Relaxed structures: Fm-3m CaS(100) on P63/m LaBr3(10-11)

4 cells of CaS(100) on 1 of LaBr3(10-11), with [01-1] along [1-210]; the film is strained by +2.6% and −0.8% in the plane and −0.1% along its normal. The learned potential PET-MAD placed the film on the substrate, for up to three pairs of terminations. DFT then relaxed up to 6 Å on each side of the interface, with the rest of the substrate held and the rest of the film rigid, and the same atoms of each slab alone.

The interface (30 Br, 28 Ca, 10 La and 28 S atoms), relaxed in r2SCAN+rVV10:
96
Lattice="7.973 0 0 3.9865 8.2501 0 0 0 51.2" pbc="T T F"
Br 10.121 4.457 6.585
Br 0.496 0.732 6.699
Br 6.814 5.677 7.264
La 4.009 6.221 8.104
La 7.998 3.104 8.552
Br 4.858 3.247 8.802
Br 6.678 0.307 9.6
Br 9.818 5.114 10.051
Br 2.068 1.53 10.279
Br 5.299 6.289 10.822
Br 7.13 3.329 11.546
La 3.988 3.618 11.75
La 7.973 0.472 12.371
Br 4.833 0.77 12.566
Br 10.698 6.058 13.326
Br 1.878 2.598 13.761
Br 6.095 7.286 14.129
Br 5.248 3.826 14.564
Br 7.126 0.864 15.325
La 3.986 1.163 15.52
La 3.986 6.251 16.15
Br 8.82 6.549 16.345
Br 2.725 3.587 17.105
Br 1.878 0.127 17.54
Br 6.095 4.815 17.908
Br 5.248 1.355 18.343
Br 11.113 6.643 19.104
La 7.973 6.941 19.299
La 3.999 3.736 19.94
Br 8.829 4.068 20.068
Br 2.709 1.075 20.983
Br 5.875 5.848 21.255
Br 6.15 2.244 21.62
Br 9.266 7.108 22.247
Br 3.118 4.172 22.864
La 7.963 4.362 22.964
La 3.92 1.176 23.882
Br 1.122 1.926 24.491
Br 6.651 6.714 24.526
Br 5.849 3.23 24.819
S 3.965 0.75 27.002
Ca 5.885 6.821 27.419
Ca 1.877 2.746 27.46
S 3.885 4.802 27.519
S 7.951 4.814 27.515
Ca 9.938 6.837 27.55
S 7.886 0.629 27.569
Ca 5.958 2.762 27.589
Ca 3.911 0.676 30.308
Ca 7.92 0.659 30.312
S 1.946 2.711 30.298
S 5.896 2.721 30.346
Ca 3.917 4.804 30.292
Ca 7.914 4.796 30.3
S 5.945 6.869 30.287
S 9.872 6.882 30.325
S 3.921 0.671 33.137
S 7.907 0.671 33.137
Ca 1.928 2.734 33.137
Ca 5.914 2.734 33.137
S 3.921 4.796 33.137
S 7.907 4.796 33.137
Ca 5.914 6.859 33.137
Ca 9.901 6.859 33.137
Ca 3.921 0.671 35.976
Ca 7.907 0.671 35.976
S 1.928 2.734 35.976
S 5.914 2.734 35.976
Ca 3.921 4.796 35.976
Ca 7.907 4.796 35.976
S 5.914 6.859 35.976
S 9.901 6.859 35.976
S 3.921 0.671 38.815
S 7.907 0.671 38.815
Ca 1.928 2.734 38.815
Ca 5.914 2.734 38.815
S 3.921 4.796 38.815
S 7.907 4.796 38.815
Ca 5.914 6.859 38.815
Ca 9.901 6.859 38.815
S 1.928 2.733 41.629
S 5.915 2.733 41.629
S 5.915 6.858 41.629
S 9.901 6.858 41.629
Ca 3.924 0.67 41.664
Ca 7.91 0.67 41.664
Ca 3.924 4.796 41.664
Ca 7.91 4.796 41.664
Ca 1.931 2.731 44.411
Ca 5.918 2.731 44.411
Ca 5.918 6.856 44.411
Ca 9.904 6.856 44.411
S 3.924 0.669 44.494
S 7.911 0.669 44.494
S 3.924 4.794 44.494
S 7.911 4.794 44.494

The strained slab of Fm-3m CaS(100) alone (28 Ca and 28 S atoms), relaxed in r2SCAN+rVV10:
56
Lattice="7.973 0 0 3.9865 8.2501 0 0 0 30.24" pbc="T T F"
S 3.88 0.637 6.602
S 7.867 0.637 6.603
S 3.88 4.762 6.603
S 7.867 4.762 6.603
Ca 1.888 2.699 6.686
Ca 5.874 2.699 6.686
Ca 5.873 6.822 6.686
Ca 9.861 6.824 6.687
Ca 3.879 0.638 9.433
Ca 7.866 0.637 9.434
Ca 3.879 4.763 9.433
Ca 7.866 4.761 9.433
S 1.885 2.7 9.465
S 5.871 2.701 9.466
S 5.872 6.827 9.465
S 9.857 6.826 9.466
S 3.878 0.639 12.282
S 7.865 0.639 12.282
Ca 1.885 2.702 12.282
Ca 5.872 2.702 12.282
S 3.878 4.764 12.282
S 7.865 4.764 12.282
Ca 5.872 6.827 12.282
Ca 9.858 6.827 12.282
Ca 3.878 0.639 15.121
Ca 7.865 0.639 15.121
S 1.885 2.702 15.121
S 5.872 2.702 15.121
Ca 3.878 4.764 15.121
Ca 7.865 4.764 15.121
S 5.872 6.827 15.121
S 9.858 6.827 15.121
S 3.878 0.639 17.96
S 7.865 0.639 17.96
Ca 1.885 2.702 17.96
Ca 5.872 2.702 17.96
S 3.878 4.764 17.96
S 7.865 4.764 17.96
Ca 5.872 6.827 17.96
Ca 9.858 6.827 17.96
Ca 3.881 0.639 20.809
Ca 7.867 0.639 20.809
S 1.885 2.701 20.774
S 5.872 2.701 20.774
Ca 3.881 4.764 20.809
Ca 7.867 4.764 20.809
S 5.872 6.826 20.774
S 9.858 6.826 20.774
S 3.881 0.637 23.638
S 7.868 0.637 23.638
Ca 1.889 2.699 23.555
Ca 5.875 2.699 23.555
S 3.881 4.763 23.638
S 7.868 4.763 23.638
Ca 5.875 6.824 23.555
Ca 9.862 6.824 23.555
